Relaxed structures: amorphous SiO2/HfO2 with an oxide layer of 75% V and 25% Ag

Each slab has the added oxide between SiO2 below and HfO2 above. Learned potentials melted, quenched and relaxed it. DFT then relaxed only its middle, for up to 12 steps.

A slab (Ag2Hf24O112Si24V6), relaxed in r2SCAN:
168
Lattice="10.5 0 0 0 10.5 0 0 0 30" pbc="T T F"
O 3.533 9.895 5.437
O 1.272 0.677 5.526
O 3.287 2.171 5.493
O 3.229 7.18 5.787
O 9.991 2.781 5.88
Si 2.821 0.724 6.04
O 2.45 4.68 6.004
O 9.232 0.253 6.229
O 5.011 3.895 6.181
Si 0.002 1.269 6.287
O 7.404 2.807 6.336
Si 3.462 3.5 6.4
Si 3.416 8.642 6.468
Si 2.376 6.126 6.698
Si 8.826 3.444 6.808
O 8.62 5.064 6.907
O 0.836 6.633 6.86
Si 6.089 3.212 7.184
O 1.993 8.897 7.264
O 4.726 8.61 7.401
O 7.237 9.408 7.355
Si 8.752 9.887 7.529
O 3.221 0.674 7.646
O 6.768 6.92 7.6
O 9.786 8.64 7.701
O 0.48 1.343 7.847
Si 0.744 7.982 7.79
O 5.498 1.942 8.006
O 3.233 3.182 7.999
Si 7.53 5.58 8.023
Si 6.188 8.374 8.019
O 6.457 4.384 8.235
O 3.021 6.167 8.213
O 9.069 2.975 8.35
Si 3.953 1.817 8.548
O 8.807 0.345 8.848
Si 9.789 1.639 8.907
O 1.098 7.554 9.322
O 8.118 5.684 9.598
Si 2.614 7.009 9.56
O 6.166 8.495 9.607
O 3.542 8.307 9.844
O 3.611 1.703 10.099
O 10.469 1.83 10.327
Si 4.911 8.666 10.604
O 2.784 6.055 10.81
O 4.934 10.168 11.133
Si 8.174 5.223 11.171
O 8.078 3.61 11.431
O 6.979 1.264 11.584
Si 3.196 2.112 11.619
Si 0.282 1.087 11.72
O 2.938 3.676 11.711
O 0.143 9.968 11.721
O 9.609 5.67 11.803
O 5.125 7.706 11.845
O 1.814 1.411 12.108
O 6.932 5.824 12.071
Si 5.625 0.624 12.231
Si 2.914 5.206 12.16
Si 8.012 2.284 12.346
O 4.474 1.735 12.547
O 9.533 1.653 12.64
Si 5.631 6.503 12.769
O 4.348 5.497 12.894
O 1.575 5.511 13.003
Si 0.005 5.883 13.152
V 10.015 9.185 13.204
O 8.405 9.505 13.247
O 10.419 7.482 13.48
O 5.98 10.298 13.581
O 7.498 2.27 13.873
O 5.963 7.243 14.186
O 3.684 8.916 14.204
O 9.929 4.929 14.329
V 5.237 8.928 14.502
O 10.445 10.179 14.465
Ag 6.006 3.722 14.712
Hf 8.506 0.631 14.891
Si 9.322 5.028 15.835
O 1.966 3.687 15.891
O 4.62 4.958 15.91
O 9.543 1.853 15.97
O 7.995 4.157 16.098
O 9.089 6.603 16.075
O 5.489 9.409 16.098
O 8.336 9.574 16.207
O 6.924 1.207 16.293
O 1.146 8.643 16.346
O 4.255 2.329 16.381
O 1.567 1.102 16.554
Ag 6.066 6.505 16.718
V 3.428 4.506 17.006
Hf 9.667 8.219 17.017
V 1.185 2.75 17.064
O 10.292 4.417 17.061
V 5.558 1.836 17.19
V 1.521 9.99 17.287
O 2.623 5.821 17.395
Hf 8.477 2.621 17.51
Hf 6.676 9.586 17.816
O 6.388 3.137 17.906
O 2.369 3.129 18.233
O 5.359 8.055 18.242
O 8.001 8.173 18.231
O 2.916 9.845 18.183
O 0.033 9.911 18.202
O 10.313 2.339 18.442
O 5.217 0.677 18.517
O 7.995 0.78 18.688
O 4.518 4.462 18.706
O 10.083 7.107 18.706
O 8.286 4.203 18.962
Hf 10.099 5.172 19.175
Hf 6.41 4.335 19.697
Hf 3.501 0.555 19.857
Hf 10.231 0.738 19.879
O 1.631 0.839 19.949
O 1.275 4.784 19.966
O 6.736 6.41 20.083
Hf 8.443 7.727 20.136
O 6.673 9.29 20.136
Hf 3.084 4.27 20.175
Hf 5.131 7.713 20.154
O 6.4 2.56 20.486
Hf 7.251 0.84 20.607
O 3.729 2.424 20.686
O 4.017 6.009 20.704
O 3.986 9.367 20.716
O 9.209 9.581 20.696
O 9.002 2.007 20.776
O 9.222 5.982 20.767
O 0.181 0.679 22.373
O 5.429 0.689 22.359
O 0.183 4.18 22.375
O 5.43 4.186 22.359
O 0.182 7.683 22.376
O 5.431 7.687 22.355
O 2.902 0.683 22.554
O 8.155 0.692 22.566
O 2.905 4.186 22.557
O 8.157 4.189 22.564
O 2.902 7.685 22.553
O 8.159 7.69 22.564
Hf 4.022 2.435 22.84
Hf 4.021 5.938 22.84
Hf 4.021 9.435 22.838
Hf 9.273 2.438 22.86
Hf 9.274 5.938 22.86
Hf 9.273 9.441 22.858
Hf 6.681 0.691 23.948
Hf 6.683 4.189 23.947
Hf 6.683 7.69 23.944
Hf 1.44 0.681 23.953
Hf 1.442 4.182 23.955
Hf 1.441 7.683 23.954
O 0.15 2.432 24.328
O 5.392 2.442 24.316
O 0.146 5.931 24.333
O 5.39 5.943 24.314
O 0.146 9.439 24.332
O 5.39 9.44 24.312
O 2.592 2.432 24.372
O 7.833 2.442 24.382
O 2.588 5.937 24.372
O 7.83 5.94 24.377
O 2.59 9.43 24.372
O 7.83 9.442 24.378

A slab (Ag2Hf24O112Si24V6), relaxed in r2SCAN:
168
Lattice="10.5 0 0 0 10.5 0 0 0 29" pbc="T T F"
O 6.418 1.572 5.09
O 6.151 4.342 5.116
O 4.098 6.416 5.092
O 1.29 6.825 5.136
O 9.166 7.465 5.236
O 8.534 3.008 5.263
O 7.341 9.453 5.397
O 0.769 2.7 5.662
Si 6.956 3.012 5.66
O 10.021 4.987 5.725
Si 5.498 5.743 5.724
O 6.619 6.899 5.668
O 4.811 10.078 5.656
Si 6.309 0.128 5.85
Si 2.75 7.057 5.831
Si 10.364 6.546 5.866
Si 7.791 7.989 5.95
O 2.642 0.963 6.12
Si 9.867 3.431 6.071
O 2.774 8.665 6.061
Si 3.431 10.082 6.484
Si 2.055 2.389 6.619
O 3.116 3.634 6.639
O 5.06 5.32 7.23
O 2.64 6.227 7.224
O 6.863 2.955 7.293
O 6.517 0.387 7.435
O 10.346 6.828 7.477
O 9.66 3.035 7.646
Si 3.524 4.917 7.583
O 8.091 8.083 7.558
O 3.594 10.123 8.091
O 1.585 2.335 8.177
Si 6.589 1.735 8.32
Si 9.029 7.041 8.397
O 8.13 5.674 8.571
Si 0.216 2.925 8.88
O 5.198 2.163 8.987
O 3.41 4.122 9.017
O 7.64 1.415 9.514
Si 3.158 10.169 9.638
O 0.115 4.321 9.719
Si 3.924 2.713 9.777
O 9.46 7.649 9.834
Si 7.19 5.635 9.922
O 1.542 9.978 9.854
O 0.046 1.813 9.999
O 6.393 7.107 9.958
O 3.284 1.237 10.181
O 5.978 4.601 10.179
O 4.083 8.944 10.257
Si 0.47 0.412 10.671
Si 4.991 7.639 10.727
O 9.457 10.285 10.705
O 4.066 6.295 10.788
Si 8.072 0.633 10.87
O 8.305 5.066 10.991
Si 9.907 4.777 11.136
O 4.009 3.43 11.254
Si 4.797 4.896 11.296
O 7.004 10.027 11.365
Si 9.764 7.632 11.454
O 10.461 6.181 11.683
O 8.203 1.773 12.039
O 0.432 8.553 12.116
O 1.04 0.7 12.175
O 10.335 3.664 12.247
O 8.338 7.883 12.221
O 5.599 8.022 12.169
Si 7.001 8.785 12.437
O 5.245 5.126 12.782
Ag 3.139 2.34 13.209
V 0.557 9.869 13.332
O 6.014 1.32 13.511
V 7.625 2.157 13.66
O 7.175 3.71 13.686
O 9.569 10.098 13.853
V 10.404 3.522 14.012
O 6.801 9.289 13.962
O 9.244 2.346 14.51
Si 6.201 0.131 14.64
O 10.022 5.007 14.631
O 1.331 2.948 14.696
O 1.599 9.745 14.654
Hf 5.455 4.664 14.751
O 3.655 3.918 14.901
O 7.515 0.887 15.304
O 5.258 6.431 15.627
Ag 3.199 6.889 15.609
O 4.947 10.49 15.563
O 1.158 7.332 15.678
O 8.111 6.735 15.873
O 6.092 3.586 16.233
Hf 10.014 6.283 16.314
O 10.398 0.233 16.452
Hf 2.51 3.46 16.483
V 8.792 0.698 16.684
Hf 1.125 9.09 16.662
Hf 6.579 7.085 16.988
O 1.059 4.909 17.052
O 3.526 1.952 17.238
O 9.915 8.075 17.288
O 3.012 9.273 17.412
Hf 4.558 0.258 17.535
O 8.756 2.075 17.618
O 0.798 2.514 17.591
O 5.748 8.876 17.597
O 3.677 4.664 17.722
O 9.271 5.01 17.769
O 8.197 10.069 17.759
O 6.04 1.502 18.213
Hf 5.595 3.522 18.158
O 6.456 5.473 18.182
V 0.198 3.852 18.337
O 7.586 7.543 18.92
O 1.006 9.064 18.889
O 2.396 6.572 19.139
Hf 9.498 8.728 19.18
V 3.035 5 19.429
Hf 8.14 5.355 19.419
Hf 2.878 8.561 19.403
Hf 7.846 1.448 19.498
O 7.184 3.474 19.491
O 1.679 4.028 19.463
Hf 6.108 8.789 19.604
O 4.304 10.062 19.559
O 9.694 3.679 19.799
O 9.491 0.146 19.907
O 4.404 3.872 19.891
O 9.705 6.873 19.945
O 4.639 7.37 19.908
O 6.807 10.483 20.21
O 3.097 1.804 21.524
O 8.347 1.804 21.527
O 3.097 5.306 21.524
O 8.347 5.304 21.526
O 3.098 8.804 21.524
O 8.348 8.802 21.526
O 0.375 1.801 21.726
O 5.626 1.803 21.722
O 0.375 5.3 21.724
O 5.626 5.302 21.721
O 0.376 8.801 21.723
O 5.626 8.803 21.721
Hf 9.765 0.049 22.011
Hf 4.515 0.054 22.008
Hf 4.514 3.553 22.007
Hf 9.763 3.55 22.012
Hf 4.513 7.053 22.006
Hf 9.763 7.05 22.012
Hf 1.851 1.8 23.111
Hf 7.1 1.801 23.112
Hf 1.851 5.3 23.111
Hf 7.1 5.302 23.111
Hf 1.852 8.799 23.11
Hf 7.099 8.802 23.11
O 0.706 0.049 23.537
O 3.148 0.052 23.48
O 5.955 0.053 23.533
O 8.397 0.051 23.484
O 0.705 3.551 23.539
O 3.146 3.552 23.479
O 5.955 3.554 23.535
O 8.396 3.553 23.485
O 0.707 7.05 23.536
O 3.147 7.053 23.482
O 5.955 7.053 23.533
O 8.396 7.053 23.486

A slab (Ag2Hf24O112Si24V6), relaxed in r2SCAN:
168
Lattice="10.5 0 0 0 10.5 0 0 0 30" pbc="T T F"
O 2.559 4.74 5.416
O 4.433 6.752 5.429
O 5.259 4.156 5.485
O 10.474 4.151 5.753
Si 4.066 5.213 5.863
O 2.59 8.597 5.862
O 5.133 9.379 5.925
O 5.955 1.586 5.97
O 10.284 9.016 6.14
O 7.864 3.404 6.163
Si 6.244 3.152 6.35
Si 4.122 8.143 6.268
Si 1.242 4.993 6.367
O 0.971 6.608 6.399
O 7.634 10.082 6.427
Si 6.064 0.06 6.584
Si 1.165 8.214 6.57
Si 9.262 3.897 6.827
Si 8.955 9.348 7.066
O 3.843 5.244 7.462
O 9.126 5.378 7.469
O 8.441 7.936 7.64
O 5.896 3.523 7.896
O 1.379 4.453 7.919
O 4.256 7.725 7.867
O 9.848 2.943 8.042
O 5.434 0.229 8.084
O 1.408 8.662 8.103
O 6.817 6.023 8.243
Si 8.358 6.497 8.319
O 9.446 10.3 8.28
Si 3.867 6.323 8.656
Si 0.545 3.571 9.016
Si 6.134 4.733 8.957
O 3.814 1.188 9.419
O 2.429 6.559 9.368
Si 1.869 8.076 9.541
Si 8.7 0.409 9.633
Si 5.467 0.656 9.668
O 1.491 2.466 9.73
O 4.862 5.49 9.664
O 7.398 4.251 9.844
O 8.955 6.611 9.826
O 7.168 10.453 9.811
O 8.692 1.969 10.021
O 10.092 4.149 10.229
O 3.107 8.803 10.243
Si 2.759 1.768 10.456
O 5.88 2.081 10.462
Si 8.622 3.462 10.534
O 0.675 8.184 10.638
O 9.738 10.443 10.808
O 5.054 10.19 11.014
O 3.5 2.835 11.448
Si 8.807 6.712 11.418
Si 3.537 9.773 11.438
O 2.435 0.489 11.467
Si 10.227 9.125 11.52
Si 5.093 2.746 11.71
O 8.874 8.273 11.836
O 5.591 4.257 11.922
O 7.381 6.177 11.929
O 8.225 3.673 12.12
O 9.998 6.02 12.344
Ag 6.949 9.911 12.278
Si 7.002 4.704 12.522
O 3.667 9.051 12.883
O 0.354 9.519 12.991
O 5.517 1.939 13.057
O 8.389 10.009 14.003
O 6.792 4.897 14.099
V 10.124 5.662 14.07
O 5.714 7.867 14.194
Si 4.504 8.98 14.278
V 9.937 9.978 14.406
O 10.096 3.894 14.458
Si 5.28 1.522 14.598
O 5.244 10.4 14.559
O 1.008 6.2 14.729
O 8.838 6.429 14.861
O 10.343 1.108 14.993
O 3.908 2.205 15.145
Hf 6.713 6.513 15.209
O 3.477 8.723 15.504
O 6.468 1.991 15.601
O 10.172 8.729 15.619
V 10.296 2.707 15.692
O 1.279 2.926 16.448
O 4.901 6.636 16.373
O 6.455 4.703 16.715
O 7.567 7.733 16.677
O 9.015 2.895 16.779
Ag 1.683 6.428 16.798
Hf 3.294 2.479 16.973
V 9.142 8.247 17.003
O 4.019 0.563 17.336
Hf 7.003 2.692 17.346
O 3.489 4.558 17.251
V 5.009 5.359 17.396
Hf 3.439 9.107 17.449
O 1.423 10.419 17.648
O 9.03 9.698 17.786
O 5.061 2.698 18.143
O 9.885 7.085 18.058
O 5.203 8.613 18.192
O 6.97 0.927 18.294
O 2.392 7.716 18.521
O 2.335 2.109 18.88
O 5.662 5.984 18.937
O 9.868 1.371 18.99
V 1.043 0.667 19.061
Hf 4.967 0.727 19.157
O 7.433 3.555 19.429
O 3.377 9.952 19.56
Hf 8.162 10.427 19.57
O 9.886 4.717 19.735
Hf 6.046 7.971 19.869
O 8.195 8.397 19.876
Hf 9.503 6.635 20.01
O 6.228 9.945 20.134
O 0.863 9.902 20.154
Hf 9.447 2.891 20.341
O 4.196 4.387 20.449
Hf 6.157 4.673 20.44
Hf 2.445 8.357 20.393
Hf 2.798 3.056 20.609
O 4.213 1.707 20.827
O 7.5 6.253 20.778
O 0.764 7.106 20.83
O 4.283 7.49 20.841
O 8.038 1.485 20.886
O 0.818 2.268 20.907
O 2.515 0.048 22.495
O 6.014 0.049 22.495
O 9.517 0.049 22.495
O 2.514 5.299 22.493
O 6.015 5.3 22.494
O 9.516 5.299 22.492
O 2.515 2.574 22.687
O 6.015 2.575 22.689
O 9.513 2.575 22.687
O 2.514 7.826 22.685
O 6.015 7.826 22.688
O 9.514 7.825 22.687
Hf 0.763 1.46 22.977
Hf 4.264 1.459 22.978
Hf 7.764 1.46 22.978
Hf 0.764 6.71 22.975
Hf 4.264 6.711 22.976
Hf 7.764 6.711 22.976
Hf 2.515 4.045 24.076
Hf 6.015 4.046 24.077
Hf 9.514 4.046 24.076
Hf 2.515 9.295 24.077
Hf 6.016 9.296 24.078
Hf 9.516 9.296 24.078
O 0.763 5.34 24.45
O 4.264 5.34 24.45
O 7.766 5.339 24.449
O 0.765 0.09 24.452
O 4.264 0.089 24.453
O 7.764 0.088 24.452
O 0.764 2.899 24.5
O 4.265 2.899 24.502
O 7.764 2.898 24.505
O 0.765 8.148 24.501
O 4.264 8.148 24.502
O 7.765 8.147 24.504

A slab (Ag2Hf24O112Si24V6), relaxed in r2SCAN:
168
Lattice="10.5 0 0 0 10.5 0 0 0 30" pbc="T T F"
O 8.712 0.802 5.482
O 3.571 0.845 5.649
O 0.924 1.578 5.597
O 3.072 6.178 5.638
O 9.361 3.34 5.724
O 2.744 3.464 5.738
O 8.337 8.736 5.924
O 6.132 10.405 5.881
O 0.664 5.128 6.046
Si 9.87 1.815 6.062
O 8.807 6.131 6.134
O 4.128 8.732 6.108
Si 2.43 1.911 6.166
Si 7.721 10.218 6.226
Si 2.249 4.91 6.287
Si 4.583 10.281 6.407
Si 9.651 4.77 6.468
Si 3.612 7.319 6.694
Si 8.448 7.494 6.964
O 4.711 6.505 7.573
O 9.931 1.533 7.666
O 7.008 7.413 7.658
O 2.352 7.602 7.704
O 2.51 1.845 7.793
O 7.852 10.403 7.838
O 2.392 4.998 7.911
O 4.439 0.126 8.01
O 9.295 4.494 8.041
O 9.434 7.773 8.242
O 7.606 2.42 8.335
O 6.715 4.896 8.422
Si 6.062 6.389 8.433
Si 8.604 1.15 8.519
Si 2.115 6.365 8.743
Si 3.667 1.329 8.812
Si 7.96 3.932 8.793
O 4.771 2.489 9.188
O 0.646 6.534 9.353
Si 9.88 7.461 9.726
O 9.015 0.854 10.037
O 6.051 6.74 10.018
O 2.902 0.751 10.085
O 2.902 6.424 10.201
O 8.624 3.736 10.257
O 9.833 8.898 10.48
O 2.084 8.814 10.571
Si 4.991 3.029 10.734
O 9.088 6.489 10.764
O 4.974 4.635 10.942
Si 9.676 10.365 11.14
Si 2.198 10.308 11.18
O 6.397 2.404 11.276
Si 5.985 5.857 11.397
Si 2.243 7.397 11.357
O 0.692 0.343 11.525
V 7.81 3.361 11.74
O 3.867 2.481 11.787
O 0.795 7.05 12.046
O 7.227 4.961 12.072
Si 9.748 6.522 12.268
O 8.634 10.4 12.385
O 3.159 10.19 12.473
O 5.806 6.859 12.606
O 3.241 7.587 12.608
O 8.75 2.702 12.838
O 10.12 5.01 12.888
O 8.744 7.281 13.228
O 2.361 4.277 13.422
Si 3.65 8.945 13.418
V 3.605 2.966 13.455
O 5.199 9.018 13.84
Si 8.342 0.203 13.966
V 0.782 4.558 14.089
Hf 6.912 7.698 14.066
O 2.967 1.742 14.199
O 5.114 3.305 14.295
O 7.108 1.252 14.406
O 9.774 0.711 14.526
O 7.864 9.356 14.677
O 2.744 9.032 14.78
O 0.336 3.139 14.948
O 0.991 5.843 15.113
O 7.225 5.949 15.203
V 6.127 2.32 15.432
Si 10.484 1.658 15.605
Ag 5.211 10.054 15.879
O 1.326 0.922 16.104
O 7.088 3.323 16.16
O 6.041 7.895 16.161
Hf 1.868 9.562 16.397
V 6.419 6.332 16.624
O 0.51 8.095 16.56
O 5.094 1.608 16.751
O 9.483 1.865 16.838
O 4.976 5.41 16.82
O 9.877 5.36 17.046
V 0.738 6.397 16.951
O 2.278 5.965 17.492
O 3.293 9.256 17.684
O 7.361 6.332 18.172
Ag 9.266 8.828 18.372
O 3.062 3.369 18.52
O 0.442 0.045 18.601
Hf 4.039 5.159 18.596
Hf 4.454 1.846 18.716
O 5.531 3.558 18.713
Hf 9.593 1.715 18.764
O 0.293 3.517 18.806
O 0.176 6.84 18.787
O 4.739 7.285 18.784
Hf 9.328 5.101 19.028
O 5.076 10.254 18.957
Si 4.112 8.816 19.105
O 8.301 3.321 19.196
O 7.971 0.7 19.281
O 2.746 1.424 19.933
Hf 6.479 6.981 20.041
O 7.617 8.585 19.978
O 2.668 8.675 19.975
Hf 1.714 3.357 20.107
O 2.515 5.316 20.076
Hf 6.688 3.675 20.324
Hf 6.637 10.289 20.331
Hf 1.372 10.403 20.308
O 7.749 5.43 20.433
Hf 1.334 6.973 20.388
O 5.207 5.233 20.539
O 5.611 1.764 20.576
O 0.205 1.679 20.663
O 0.013 5.269 20.716
O 5.15 8.668 20.69
O 0.236 8.717 20.759
O 3.467 3.455 22.267
O 8.722 3.473 22.267
O 3.473 6.944 22.273
O 8.725 6.973 22.265
O 3.466 10.468 22.276
O 8.719 10.462 22.275
O 0.744 3.466 22.468
O 5.996 3.464 22.454
O 0.752 6.967 22.465
O 5.998 6.961 22.456
O 0.745 10.464 22.481
O 5.991 10.465 22.47
Hf 4.875 1.716 22.757
Hf 10.133 1.716 22.759
Hf 4.876 5.211 22.751
Hf 10.132 5.219 22.752
Hf 4.884 8.71 22.754
Hf 10.132 8.714 22.764
Hf 7.46 3.469 23.847
Hf 7.466 6.964 23.847
Hf 2.216 3.462 23.856
Hf 2.216 6.958 23.858
Hf 2.217 10.462 23.864
Hf 7.463 10.466 23.855
O 3.506 1.715 24.233
O 8.752 1.723 24.221
O 3.506 5.202 24.227
O 8.753 5.223 24.218
O 3.508 8.706 24.221
O 8.755 8.715 24.23
O 1.065 1.717 24.289
O 6.313 1.721 24.28
O 1.063 5.217 24.285
O 6.311 5.215 24.276
O 1.067 8.709 24.294
O 6.317 8.712 24.279

A slab (Ag2Hf24O112Si24V6), relaxed in r2SCAN:
168
Lattice="10.5 0 0 0 10.5 0 0 0 30" pbc="T T F"
O 4.519 5.859 5.413
O 4.384 8.617 5.515
O 6.736 7.377 5.552
O 4.951 3.143 5.748
O 5.227 0.574 5.95
O 8.844 5.83 5.89
Si 5.155 7.275 5.936
O 8.979 3.137 6.089
O 2.621 10.382 6.202
O 0.638 4.596 6.347
Si 4.517 4.554 6.404
Si 4.161 9.939 6.421
Si 8.043 7.101 6.487
O 9.036 8.365 6.549
O 8.569 0.456 6.596
Si 9.541 4.578 6.606
O 1.422 2.11 6.657
Si 5.426 1.963 6.765
Si 8.461 1.982 7.111
O 3.075 4.313 7.098
Si 1.598 0.597 7.238
Si 1.624 3.633 7.211
O 6.899 2.22 7.33
Si 9.264 9.726 7.385
O 0.322 10.137 7.43
O 5.689 4.797 7.511
O 5.017 7.252 7.562
O 7.51 6.721 7.984
O 4.508 1.939 8.119
O 4.37 9.854 8.061
O 9.303 4.631 8.239
Si 6.006 6.187 8.283
O 9.339 2.092 8.492
O 2.257 0.732 8.716
O 1.1 3.578 8.764
Si 3.866 0.668 8.902
O 8.564 9.489 8.853
Si 10.008 3.449 9.124
O 5.68 6.119 9.84
O 9.167 6.947 9.839
Si 8.976 8.54 10.223
O 4.032 0.567 10.437
O 9.843 4.175 10.589
Si 9.198 5.69 10.905
O 10.408 8.761 11.12
Ag 1.718 10.34 11.136
O 7.686 5.209 11.219
Si 6.165 5.774 11.335
O 7.834 8.778 11.335
O 6.048 1.674 11.694
O 5.387 9.501 11.846
O 5.333 4.553 11.955
V 4.841 0.671 12.093
O 9.816 6.423 12.197
Ag 7.655 3.033 12.291
O 6.129 7.051 12.289
Si 6.596 8.599 12.406
Si 0.13 7.799 12.523
O 3.016 1.13 12.572
O 1.677 7.423 12.891
Si 4.749 4.417 13.478
O 3.545 5.495 13.498
O 1.01 0.077 13.567
O 0.976 5.121 13.645
O 4.453 2.873 13.816
O 9.966 8.55 13.788
O 5.087 0.497 13.858
Si 2.124 1.248 13.921
Si 2.145 6.194 13.926
O 9.381 3.412 14.017
O 6.881 8.96 13.959
O 1.314 2.634 14.063
O 9.032 0.494 14.19
Si 0.405 3.888 14.51
O 5.958 4.88 14.504
Si 10.3 9.992 14.488
O 6.85 2.266 14.633
V 8.559 2.048 14.872
O 4.269 8.579 14.856
Si 5.256 1.776 14.957
V 5.67 9.398 15.273
O 2.733 0.972 15.392
O 2.277 6.597 15.497
O 0.375 4.364 16.024
O 0.226 10.028 16.028
O 5.585 0.501 16.065
O 4.888 2.911 16.182
V 5.737 4.395 16.209
O 8.99 2.087 16.378
Hf 3.887 7.448 16.669
O 5.958 8.488 16.695
O 4.725 5.572 16.789
Hf 1.825 0.267 17.07
O 3.05 9.24 17.141
O 7.013 4.192 17.283
Hf 1.108 5.65 17.427
O 2.697 3.891 17.643
O 10.387 7.095 17.794
O 2.535 6.879 18.089
O 0.283 1.713 18.462
O 2.646 1.337 18.611
O 4.786 7.441 18.74
O 7.92 7.324 18.78
O 1.153 9.585 18.846
O 8.168 9.817 18.786
O 4.904 2.546 18.922
O 0.531 4.339 18.924
O 8.303 2.06 18.975
V 3.237 3.17 19.013
O 4.694 9.949 18.982
Hf 9.756 8.53 19.053
Hf 6.416 8.758 19.107
V 9.976 3.026 19.231
Hf 6.824 3.419 19.235
Hf 3.033 8.747 19.277
O 8.634 4.402 19.632
O 3.512 4.607 19.956
O 6.274 5.042 20.226
Hf 1.256 0.775 20.341
Hf 8.168 0.642 20.428
Hf 4.64 0.889 20.393
Hf 4.588 6.202 20.412
Hf 8.077 6.198 20.381
O 6.43 10.174 20.64
O 9.969 10.251 20.59
O 9.7 7.464 20.718
O 2.884 2.263 20.808
O 10.203 2.411 20.826
O 3.093 7.498 20.83
O 6.38 7.515 20.824
O 2.914 10.184 20.758
O 6.486 2.192 20.859
O 1.196 1.078 22.514
O 4.688 1.076 22.516
O 8.182 1.075 22.516
O 1.192 6.334 22.49
O 4.685 6.329 22.494
O 8.184 6.33 22.491
O 1.192 3.604 22.7
O 4.688 3.602 22.71
O 8.188 3.601 22.705
O 1.194 8.861 22.688
O 4.697 8.859 22.691
O 8.192 8.859 22.689
Hf 2.939 2.486 23.002
Hf 6.437 2.488 23.003
Hf 9.941 2.49 22.997
Hf 2.944 7.742 22.969
Hf 6.442 7.741 22.972
Hf 9.943 7.744 22.968
Hf 1.191 5.082 24.078
Hf 4.688 5.082 24.086
Hf 8.189 5.082 24.081
Hf 1.195 10.32 24.092
Hf 4.695 10.32 24.095
Hf 8.193 10.32 24.094
O 2.937 6.374 24.447
O 6.437 6.374 24.448
O 9.939 6.374 24.44
O 2.941 1.114 24.476
O 6.437 1.116 24.477
O 9.942 1.115 24.467
O 2.936 3.932 24.522
O 6.44 3.935 24.52
O 9.942 3.934 24.515
O 2.946 9.17 24.506
O 6.446 9.171 24.511
O 9.944 9.172 24.506
